Relaxed structures from a DFT study of these cases:
- N on O's site with added H near the interface of amorphous HfO2 on amorphous In3GaZn2O8
- N on O's site near the interface of amorphous HfO2 on amorphous In3GaZn2O8

They can include metastable forms and reference structures, such as a clean host or a free molecule. Learned potentials proposed many of the starting structures, and made any amorphous part.

A periodic cell (Ga10HHf40In30NO159Zn20, charge +2), relaxed in r2SCAN:
261
Lattice="11 0 0 0 11 0 0 0 26.6804" pbc="T T T"
O 4.309 5.751 0.34
In 1.706 9.269 0.267
O 5.038 0.024 0.535
Ga 0.821 4.107 0.717
O 3.45 8.27 0.741
In 9.607 1.847 0.937
O 10.496 5.417 0.911
Zn 4.995 1.89 1.079
O 0.377 7.804 1.132
O 6.951 5.334 1.429
Zn 6.889 7.432 1.435
O 7.405 9.643 1.477
O 8.835 7.356 1.619
In 9.61 9.407 1.799
O 0.529 2.652 1.88
O 0.686 10.219 1.923
In 1.822 0.977 2.01
O 1.904 5.029 2.036
In 4.823 9.514 1.97
In 3.637 6.512 2.122
Zn 7.184 0.442 2.181
In 8.834 5.285 2.31
O 3.514 2.175 2.428
Zn 5.873 4.121 2.418
Ga 0.704 6.467 2.393
O 9.197 0.42 2.48
O 6.35 2.27 2.536
O 9.059 3.22 2.737
O 5.364 7.615 2.772
O 3.109 10.432 2.958
Zn 2.987 3.808 3.316
O 2.086 7.329 3.308
O 4.564 5.012 3.486
O 5.792 10.723 3.523
O 10.502 5.869 3.661
In 1.54 9.25 3.728
Zn 4.259 0.881 3.799
In 10.911 3.508 3.876
O 10.259 9.101 3.906
Zn 7.698 2.398 3.962
O 0.635 1.364 4.129
O 7.894 5.635 4.25
In 9.957 0.156 4.519
In 5.781 6.573 4.654
In 9.221 7.391 4.662
O 1.827 3.803 4.907
O 7.262 8.101 4.9
O 8.015 0.697 4.976
In 6.633 9.966 5.316
O 3.483 1.388 5.455
O 9.832 3.663 5.64
O 7.079 3.091 5.704
O 3.868 6.902 5.683
Ga 8.112 4.644 5.848
O 1.86 9.212 5.778
In 1.519 1.765 5.979
In 2.645 5.284 6.223
O 4.716 9.758 6.313
O 6.31 5.487 6.372
O 10.81 0.168 6.477
O 9.881 7.969 6.544
Ga 3.383 8.457 6.536
Ga 4.191 0.454 6.877
Zn 5.52 3.59 6.858
Zn 0.298 9.218 6.918
In 7.635 1.419 6.999
O 7.473 10.343 7.21
O 5.548 1.569 7.389
O 8.83 5.332 7.437
O 1.036 5.569 7.448
O 3.824 4.184 7.487
H 1.935 10.963 7.56
In 10.581 4.034 7.678
O 0.951 2.361 7.912
Ga 9.164 7.072 7.937
N 2.739 0.314 8.083
O 9.137 2.331 8.07
Zn 6.375 6.055 8.183
O 2.906 8.073 8.284
In 10.345 0.572 8.523
O 6.343 4.069 8.787
O 7.553 7.535 8.76
O 0.502 9.745 8.827
Zn 1.5 6.735 8.962
In 7.052 9.636 9.093
O 10.448 7.017 9.273
Zn 5.452 1.287 9.403
Zn 2.172 1.842 9.38
In 4.321 4.435 9.55
In 2.673 9.707 9.63
O 5.061 10.367 9.636
O 7.331 1.236 9.651
In 8.033 3.374 9.747
O 9.069 10.034 9.715
O 10.063 4.246 9.784
O 5.293 6.397 9.843
O 4.027 2.408 9.907
O 2.655 5.627 10.225
Ga 10.52 8.801 10.232
O 10.49 1.177 10.492
O 1.387 8.047 10.683
O 2.351 0.42 10.825
Ga 9.826 5.905 10.775
In 7.029 7.04 11.024
O 1.682 2.913 11.106
In 8.554 0.562 11.225
O 8.035 5.244 11.171
In 3.787 7.142 11.152
O 6.73 9.079 11.21
O 9.206 7.654 11.315
In 10.627 3.018 11.562
O 3.617 9.128 11.593
Ga 5.227 10.106 11.599
O 8.524 2.678 11.743
Zn 0.786 0.371 11.892
In 3.64 1.906 11.969
O 4.068 4.056 12.093
In 2.045 4.748 12.092
O 10.835 9.677 12.067
O 5.506 0.887 12.236
O 10.901 5.212 12.154
O 5.425 6.741 12.558
In 1.342 8.307 12.789
Zn 8.061 4.179 12.904
O 10.819 1.509 13.141
O 2.611 6.569 13.148
In 9.14 8.787 13.087
O 8.156 10.733 13.06
Ga 5.002 5.082 13.275
O 2.627 0.973 13.563
O 5.245 9.851 13.675
O 6.408 4.06 13.798
O 1.24 3.876 13.916
O 10.712 7.462 13.852
Zn 5.891 8.033 14.007
O 7.743 7.679 14.053
Hf 6.379 0.435 14.245
Zn 3.408 10.337 14.342
O 9.225 4.54 14.4
Hf 10.986 5.55 14.37
Zn 9.754 0.694 14.627
Hf 1.204 1.979 14.704
O 2.252 8.753 14.651
O 4.325 5.292 15.002
O 5.193 1.924 15.093
O 8.082 0.423 15.421
Hf 3.143 6.986 15.354
O 0.479 10.939 15.356
O 10.418 2.405 15.639
Zn 8.303 6.725 15.573
O 4.899 7.978 15.674
Hf 5.817 3.893 15.782
O 1.492 5.89 15.814
O 2.454 2.378 16.227
O 9.998 5.938 16.244
O 5.848 10.763 16.181
O 3.104 10.719 16.277
O 7.477 2.796 16.383
Hf 9.245 3.857 16.439
O 6.967 5.444 16.373
Hf 1.357 9.732 16.677
Hf 4.339 1.195 16.858
O 7.644 7.948 17.042
Hf 5.815 8.94 17.208
Hf 7.793 0.919 17.34
O 4.647 3.403 17.347
O 2.489 7.829 17.26
O 10.797 8.29 17.363
O 0.143 4.1 17.576
Hf 0.651 6.418 17.645
O 9.487 10.694 17.671
Hf 2.032 3.323 17.917
O 9.257 2.1 18.227
O 8.631 4.66 18.222
O 5.944 1.273 18.323
Hf 7.068 6.04 18.341
Hf 9.045 8.814 18.338
O 5.308 7.39 18.429
O 4.489 9.91 18.519
O 7.227 10.029 18.523
O 1.292 10.672 18.466
O 3.363 1.873 18.674
O 2.184 5.195 18.706
O 0.902 2.141 19.125
Hf 10.492 0.571 19.236
O 5.993 4.809 19.332
Hf 5.235 2.995 19.448
Hf 10.066 3.689 19.439
Hf 3.607 8.159 19.385
O 10.682 5.88 19.489
O 8.339 7.196 19.489
O 1.494 7.732 19.737
O 10.014 9.488 19.999
Hf 5.902 10.704 20.042
Hf 2.505 0.675 20.097
O 6.833 2.447 20.503
Hf 1.528 5.791 20.636
O 4.523 1.046 20.732
O 9.827 1.952 20.701
O 8.725 4.507 20.738
O 3.625 6.578 20.651
O 2.72 9.713 20.74
O 5.08 9.041 20.911
O 0.638 0.189 21.007
O 0.497 4 21.031
O 4.284 3.697 21.136
Hf 9.287 6.361 21.142
Hf 0.702 9.08 21.196
O 7.334 10.674 21.388
O 2.3 1.929 21.718
O 0.096 6.99 21.874
Hf 7.487 3.495 21.996
Hf 0.319 2.15 22.081
O 8.022 7.625 22.095
Hf 4.389 5.498 22.217
O 6.403 5.211 22.383
O 2.253 5.647 22.534
Hf 3.902 9.141 22.6
Hf 4.145 2.156 22.656
Hf 8.203 9.538 22.668
O 1.958 8.569 22.827
O 10.216 9.414 22.802
O 4.186 0.039 23.124
O 8.841 5.38 23.088
O 6.186 2.366 23.258
O 8.886 2.617 23.282
O 4.801 7.374 23.281
O 4.028 4.057 23.622
O 0.599 0.682 23.731
O 0.434 3.261 23.806
Hf 7.239 6.599 23.801
Hf 1.341 6.872 23.823
O 7.259 8.66 24.265
O 8.599 10.927 24.273
Hf 9.72 4.204 24.531
O 3.209 1.848 24.569
Hf 7.507 1.716 24.685
Hf 10.501 10.26 24.694
O 6.116 0.199 24.939
O 10.913 5.92 24.901
O 3.726 9.204 24.869
O 5.736 5.796 25.008
O 2.791 6.308 25.051
O 0.57 8.51 25.246
Hf 4.109 0.125 25.27
Hf 1.168 1.905 25.271
O 8.043 3.511 25.507
O 8.378 6.289 25.508
Hf 3.858 4.322 25.593
Hf 4.465 7.386 25.6
Hf 7.272 9.886 26.06
O 10.826 0.582 26.208
O 10.59 3.141 26.182
O 9.278 9.158 26.227
O 2.162 3.529 26.282
Zn 6.766 4.707 26.299
Hf 10.019 7.127 26.339
O 5.289 3.167 26.376
O 2.364 0.325 26.519
O 6.024 8.303 26.561
O 7.893 0.963 26.677

A periodic cell (Ga10HHf40In30NO159Zn20, charge +3, net moment 1 μB), relaxed in r2SCAN:
261
Lattice="11 0 0 0 11 0 0 0 26.6804" pbc="T T T"
O 7.88 0.94 0.01
O 4.341 5.734 0.325
In 1.701 9.259 0.251
O 5.051 0.032 0.515
Ga 0.831 4.098 0.737
O 3.445 8.262 0.714
In 9.615 1.853 0.934
O 10.484 5.405 0.896
Zn 5.007 1.912 1.051
O 0.353 7.812 1.146
O 6.982 5.33 1.413
Zn 6.887 7.412 1.454
O 7.402 9.626 1.474
O 8.821 7.35 1.661
In 9.623 9.388 1.775
O 0.558 2.635 1.916
In 4.815 9.514 1.94
O 0.682 10.243 1.893
In 1.867 0.984 1.968
O 1.918 5.071 1.979
Zn 7.163 0.461 2.103
In 3.629 6.513 2.094
In 8.856 5.23 2.32
O 9.175 0.4 2.425
O 3.546 2.196 2.393
Zn 5.886 4.154 2.431
Ga 0.706 6.465 2.41
O 6.387 2.303 2.478
O 9.112 3.18 2.772
O 5.347 7.623 2.755
O 3.117 10.448 2.924
Zn 3.006 3.813 3.301
O 2.088 7.352 3.298
O 4.576 5.039 3.481
O 5.793 10.745 3.46
O 10.474 5.89 3.647
In 1.522 9.274 3.656
Zn 4.258 0.898 3.793
Zn 7.671 2.434 3.945
O 10.236 9.121 3.91
In 10.984 3.426 3.973
O 0.677 1.299 4.245
O 7.844 5.597 4.241
In 9.904 0.199 4.434
In 9.15 7.372 4.559
In 5.716 6.583 4.669
O 1.844 3.968 4.798
O 7.965 0.711 4.919
O 7.213 8.092 4.859
In 6.611 9.964 5.267
O 3.524 1.433 5.441
O 7.056 3.109 5.696
O 9.806 3.669 5.653
O 3.805 6.955 5.713
O 1.792 9.388 5.719
Ga 8.12 4.644 5.853
In 1.541 1.145 6.185
In 2.617 5.273 6.213
O 4.704 9.764 6.255
O 6.278 5.495 6.39
O 10.566 0.1 6.478
O 9.82 7.798 6.469
Ga 3.297 8.543 6.49
Zn 0.061 9.193 6.619
Ga 4.268 0.486 6.853
In 7.663 1.414 6.94
Zn 5.528 3.613 6.872
O 7.435 10.347 7.177
O 5.593 1.617 7.409
O 3.864 4.261 7.508
O 8.78 5.259 7.495
O 1.052 5.509 7.511
In 10.591 3.97 7.677
N 2.7 0.212 7.879
O 0.878 2.244 7.93
Ga 9.165 6.996 7.946
O 9.092 2.325 8.077
Zn 6.383 6.054 8.208
O 2.717 8.236 8.242
In 10.339 0.595 8.529
H 1.251 9.108 8.464
O 0.366 9.52 8.619
O 6.338 4.063 8.834
O 7.572 7.542 8.767
Zn 1.494 6.7 9.014
In 7.132 9.673 9.096
O 10.435 6.955 9.295
Zn 5.501 1.349 9.423
Zn 2.084 1.965 9.423
In 4.331 4.451 9.593
In 3.034 9.857 9.616
O 7.361 1.145 9.712
O 9.159 10.017 9.712
O 5.132 10.398 9.659
In 8.042 3.333 9.759
O 10.074 4.198 9.811
O 5.284 6.443 9.848
O 3.998 2.406 9.863
O 2.666 5.653 10.26
Ga 10.508 8.719 10.278
O 10.516 1.166 10.488
O 1.366 8.1 10.692
O 2.349 0.446 10.752
Ga 9.815 5.853 10.793
In 7.037 7.041 11.018
O 1.696 2.952 11.188
O 8.02 5.22 11.187
In 3.789 7.155 11.207
O 6.82 9.105 11.215
In 8.615 0.525 11.277
O 9.206 7.614 11.345
In 10.641 3.005 11.593
O 3.704 9.153 11.592
Ga 5.329 10.115 11.661
O 8.535 2.651 11.769
Zn 0.804 0.329 11.854
In 3.621 1.902 11.933
O 4.114 4.071 12.072
In 2.064 4.763 12.138
O 10.787 9.675 12.082
O 10.902 5.213 12.19
O 5.519 0.92 12.261
O 5.448 6.753 12.575
In 1.312 8.324 12.795
Zn 8.062 4.155 12.918
O 10.862 1.486 13.128
In 9.12 8.76 13.114
O 8.183 10.725 13.128
O 2.616 6.599 13.153
Ga 5.039 5.08 13.277
O 2.672 0.969 13.563
O 5.302 9.861 13.688
O 6.442 4.103 13.878
O 10.707 7.471 13.887
O 1.256 3.904 13.972
Zn 5.907 8.028 14.046
O 7.748 7.64 14.092
Hf 6.388 0.502 14.248
Zn 3.436 10.329 14.318
O 9.249 4.497 14.421
Hf 10.978 5.559 14.379
Zn 9.78 0.652 14.617
O 2.262 8.76 14.641
Hf 1.219 1.982 14.671
O 4.304 5.308 14.985
O 5.224 1.982 15.149
Hf 3.142 7 15.348
O 0.481 10.894 15.331
O 8.07 0.664 15.415
Zn 8.276 6.716 15.641
O 10.486 2.351 15.669
O 4.881 8.008 15.696
Hf 5.79 3.962 15.848
O 1.471 5.936 15.824
O 2.47 2.344 16.226
O 5.877 10.793 16.169
O 9.965 5.914 16.297
O 3.135 10.697 16.263
Hf 9.349 3.78 16.399
O 6.833 5.575 16.448
O 7.477 2.945 16.52
Hf 1.369 9.739 16.659
Hf 4.309 1.212 16.85
O 7.612 8.036 17.042
Hf 5.781 9.025 17.203
O 2.495 7.844 17.282
Hf 7.778 0.985 17.36
O 4.553 3.486 17.383
O 10.788 8.308 17.361
O 0.172 4.115 17.584
Hf 0.664 6.445 17.663
O 9.464 10.745 17.662
Hf 2.084 3.342 17.897
O 8.674 4.738 18.194
O 5.918 1.316 18.298
O 9.254 2.163 18.25
Hf 9.04 8.856 18.323
Hf 6.934 6.19 18.37
O 5.29 7.442 18.457
O 4.467 9.953 18.533
O 7.213 10.084 18.541
O 1.292 10.694 18.452
O 3.363 1.875 18.675
O 2.186 5.218 18.717
O 0.918 2.17 19.123
Hf 10.505 0.586 19.226
O 6.087 4.777 19.322
Hf 3.557 8.198 19.385
Hf 5.226 2.995 19.452
Hf 10.164 3.68 19.471
O 10.666 5.863 19.485
O 8.35 7.21 19.464
O 1.46 7.735 19.726
O 10.008 9.523 19.985
Hf 2.507 0.68 20.093
Hf 5.911 10.737 20.069
O 6.818 2.403 20.504
Hf 1.535 5.804 20.645
O 4.511 1.068 20.733
O 9.855 1.954 20.71
O 8.733 4.474 20.696
O 3.619 6.615 20.653
O 2.706 9.708 20.733
O 5.083 9.076 20.919
O 0.644 0.19 21.002
O 4.278 3.721 21.118
O 0.52 4.005 21.054
Hf 9.279 6.338 21.129
Hf 0.682 9.087 21.201
O 7.338 10.688 21.415
O 2.3 1.934 21.718
O 0.083 6.983 21.864
Hf 7.497 3.474 21.974
Hf 0.33 2.129 22.105
O 8.025 7.615 22.079
Hf 4.394 5.513 22.217
O 6.411 5.201 22.355
O 2.26 5.656 22.534
Hf 3.899 9.143 22.598
Hf 4.144 2.167 22.652
Hf 8.199 9.527 22.67
O 1.95 8.569 22.82
O 10.213 9.413 22.797
O 4.175 0.046 23.112
O 8.848 5.353 23.064
O 6.185 2.373 23.255
O 8.878 2.607 23.288
O 4.803 7.373 23.272
O 4.027 4.068 23.611
O 0.602 0.671 23.73
O 0.433 3.253 23.819
Hf 7.25 6.578 23.784
Hf 1.345 6.874 23.825
O 7.258 8.636 24.262
O 8.594 10.913 24.283
Hf 9.717 4.197 24.538
O 3.211 1.856 24.561
Hf 7.494 1.715 24.684
Hf 10.497 10.254 24.696
O 6.121 0.181 24.913
O 10.919 5.911 24.894
O 3.744 9.202 24.854
O 5.751 5.792 24.985
O 2.796 6.308 25.053
O 0.568 8.499 25.243
Hf 4.114 0.127 25.254
Hf 1.172 1.9 25.276
O 8.062 3.488 25.533
O 8.394 6.259 25.487
Hf 3.857 4.309 25.585
Hf 4.479 7.378 25.582
Hf 7.271 9.871 26.038
O 10.821 0.577 26.203
O 10.606 3.135 26.197
O 9.274 9.135 26.224
O 5.311 3.143 26.308
O 2.173 3.507 26.295
Zn 6.763 4.697 26.288
Hf 10.023 7.1 26.337
O 2.368 0.315 26.5
O 6.031 8.294 26.572

A periodic cell (Ga10HHf40In30NO159Zn20, charge +3, net moment 1 μB), relaxed in r2SCAN:
261
Lattice="11 0 0 0 11 0 0 0 26.6804" pbc="T T T"
O 7.873 0.928 0.016
O 4.332 5.737 0.325
In 1.697 9.26 0.258
O 5.045 0.023 0.522
Ga 0.822 4.096 0.737
O 3.442 8.261 0.715
In 9.606 1.85 0.937
O 10.477 5.403 0.899
Zn 4.976 1.901 1.06
O 0.347 7.807 1.138
O 6.977 5.332 1.411
Zn 6.883 7.412 1.454
O 7.399 9.617 1.477
O 8.816 7.347 1.634
In 9.628 9.38 1.776
O 0.54 2.636 1.911
O 0.681 10.23 1.903
In 1.84 0.979 2.009
O 1.91 5.06 1.987
In 4.795 9.509 1.951
Zn 7.149 0.456 2.094
In 3.626 6.506 2.1
In 8.849 5.239 2.327
O 9.163 0.389 2.426
O 3.531 2.182 2.414
Zn 5.875 4.14 2.402
Ga 0.699 6.462 2.404
O 6.38 2.29 2.471
O 9.095 3.183 2.769
O 5.348 7.618 2.751
O 3.105 10.437 2.946
Zn 2.997 3.811 3.311
O 2.083 7.346 3.287
O 4.576 5.023 3.466
O 5.787 10.74 3.459
O 10.471 5.894 3.65
In 1.518 9.259 3.687
Zn 4.247 0.884 3.813
Zn 7.659 2.433 3.944
O 10.236 9.107 3.899
In 10.964 3.429 3.968
O 0.667 1.296 4.212
O 7.849 5.605 4.246
In 9.892 0.18 4.439
In 9.167 7.374 4.599
In 5.732 6.57 4.661
O 1.831 3.932 4.816
O 7.949 0.711 4.918
O 7.223 8.095 4.851
In 6.615 9.961 5.275
O 3.496 1.404 5.462
O 7.026 3.112 5.687
O 9.791 3.675 5.653
O 3.816 6.926 5.664
O 1.82 9.316 5.745
Ga 8.096 4.649 5.865
In 1.506 1.212 6.171
In 2.608 5.275 6.208
O 4.715 9.75 6.26
O 10.572 0.112 6.447
O 6.286 5.503 6.395
O 9.818 7.868 6.5
Ga 3.34 8.491 6.507
Zn 0.137 9.19 6.708
Ga 4.22 0.443 6.875
In 7.604 1.426 6.931
Zn 5.497 3.607 6.873
O 7.448 10.354 7.189
O 5.541 1.587 7.418
O 3.834 4.253 7.508
O 8.79 5.295 7.487
O 1.037 5.544 7.491
In 10.587 4.001 7.668
N 2.627 0.126 7.867
O 0.856 2.257 7.931
Ga 9.155 7.032 7.955
O 9.038 2.365 8.059
Zn 6.374 6.053 8.212
O 2.897 8.111 8.263
H 1.283 10.259 8.347
In 10.219 0.629 8.507
O 0.436 9.79 8.606
O 6.322 4.047 8.823
O 7.557 7.547 8.781
Zn 1.527 6.77 8.963
In 7.105 9.678 9.105
O 10.458 7.038 9.28
Zn 5.475 1.319 9.431
Zn 2.06 1.946 9.421
In 4.307 4.445 9.579
O 7.347 1.107 9.702
In 2.98 9.717 9.652
O 9.151 9.993 9.717
O 5.083 10.369 9.675
In 8.026 3.352 9.76
O 10.072 4.229 9.796
O 3.98 2.398 9.856
O 5.305 6.405 9.874
O 2.65 5.67 10.261
Ga 10.524 8.767 10.294
O 10.474 1.188 10.476
O 1.382 8.191 10.649
O 2.344 0.407 10.712
Ga 9.834 5.88 10.779
In 7.055 7.048 11.027
O 1.682 2.931 11.187
O 8.038 5.231 11.183
In 3.83 7.115 11.23
O 6.806 9.105 11.224
In 8.594 0.528 11.285
O 9.224 7.623 11.352
In 10.622 3.017 11.584
O 3.696 9.11 11.651
Ga 5.307 10.104 11.666
Zn 0.794 0.355 11.823
O 8.51 2.66 11.758
In 3.612 1.887 11.917
O 4.107 4.064 12.07
In 2.06 4.753 12.125
O 10.8 9.69 12.095
O 10.907 5.217 12.178
O 5.51 0.911 12.258
O 5.475 6.734 12.598
In 1.349 8.345 12.78
Zn 8.064 4.172 12.915
O 10.856 1.497 13.118
O 2.614 6.596 13.147
In 9.145 8.762 13.127
O 8.19 10.724 13.135
Ga 5.041 5.058 13.282
O 2.665 0.958 13.548
O 5.308 9.86 13.699
O 6.446 4.084 13.881
O 10.74 7.477 13.872
O 1.259 3.905 13.966
O 7.764 7.647 14.098
Zn 5.921 8.028 14.054
Hf 6.388 0.503 14.251
Zn 3.442 10.329 14.32
O 9.258 4.504 14.413
Hf 10.99 5.565 14.373
Zn 9.78 0.653 14.608
O 2.271 8.759 14.645
Hf 1.219 1.981 14.662
O 4.306 5.301 14.986
O 5.222 1.979 15.152
Hf 3.147 6.999 15.348
O 0.481 10.894 15.326
O 8.071 0.672 15.414
Zn 8.28 6.714 15.645
O 10.488 2.351 15.662
O 4.888 8.002 15.699
O 1.479 5.933 15.824
Hf 5.792 3.959 15.852
O 2.468 2.339 16.221
O 5.882 10.794 16.174
O 9.974 5.916 16.289
O 3.137 10.695 16.263
Hf 9.354 3.783 16.391
O 6.833 5.575 16.446
O 7.482 2.947 16.523
Hf 1.369 9.738 16.655
Hf 4.309 1.209 16.853
O 7.613 8.034 17.044
Hf 5.783 9.024 17.206
O 2.497 7.841 17.282
Hf 7.779 0.984 17.36
O 4.55 3.483 17.383
O 10.79 8.307 17.359
O 0.172 4.112 17.58
Hf 0.667 6.443 17.662
O 9.464 10.743 17.661
Hf 2.085 3.339 17.892
O 8.676 4.737 18.188
O 5.919 1.316 18.3
O 9.257 2.159 18.25
Hf 9.042 8.854 18.324
Hf 6.935 6.188 18.37
O 1.292 10.692 18.449
O 5.292 7.441 18.461
O 4.468 9.953 18.534
O 7.214 10.082 18.544
O 3.362 1.872 18.675
O 2.186 5.214 18.717
O 0.919 2.169 19.122
Hf 10.506 0.584 19.225
O 6.085 4.774 19.318
Hf 3.557 8.196 19.385
Hf 5.224 2.994 19.454
Hf 10.164 3.677 19.468
O 10.666 5.859 19.482
O 8.351 7.206 19.464
O 1.459 7.732 19.725
O 10.008 9.521 19.986
Hf 2.506 0.678 20.094
Hf 5.911 10.737 20.07
O 6.815 2.4 20.507
Hf 1.534 5.8 20.644
O 4.509 1.066 20.735
O 9.855 1.951 20.71
O 8.73 4.47 20.691
O 3.618 6.613 20.653
O 2.706 9.706 20.732
O 5.083 9.076 20.92
O 0.644 0.187 21.002
O 4.275 3.719 21.12
O 0.518 4.003 21.054
Hf 9.279 6.332 21.128
Hf 0.682 9.084 21.2
O 7.338 10.688 21.417
O 2.298 1.932 21.719
O 0.082 6.98 21.863
Hf 7.498 3.472 21.975
Hf 0.329 2.128 22.107
O 8.025 7.61 22.077
Hf 4.39 5.51 22.218
O 6.407 5.197 22.354
O 2.257 5.653 22.533
Hf 3.898 9.141 22.599
Hf 4.141 2.164 22.656
Hf 8.2 9.522 22.666
O 1.95 8.566 22.819
O 10.213 9.411 22.797
O 4.17 0.045 23.116
O 8.843 5.344 23.06
O 6.184 2.37 23.257
O 8.876 2.602 23.288
O 4.803 7.371 23.272
O 4.025 4.064 23.613
O 0.601 0.669 23.734
O 0.429 3.249 23.82
Hf 7.245 6.573 23.78
Hf 1.341 6.871 23.825
O 7.256 8.633 24.258
O 8.59 10.908 24.283
Hf 9.713 4.193 24.538
O 3.209 1.854 24.567
Hf 7.492 1.709 24.681
Hf 10.495 10.25 24.697
O 6.114 0.178 24.917
O 10.916 5.906 24.892
O 3.742 9.198 24.855
O 5.746 5.788 24.986
O 2.794 6.306 25.05
O 0.566 8.497 25.242
Hf 4.107 0.123 25.259
Hf 1.169 1.895 25.283
O 8.055 3.479 25.533
O 8.389 6.249 25.48
Hf 3.85 4.308 25.587
Hf 4.475 7.375 25.585
Hf 7.269 9.865 26.03
O 10.814 0.572 26.207
O 10.598 3.13 26.196
O 9.27 9.133 26.22
O 5.298 3.148 26.333
O 2.164 3.509 26.294
Zn 6.764 4.696 26.285
Hf 10.016 7.097 26.333
O 2.362 0.314 26.506
O 6.034 8.29 26.568
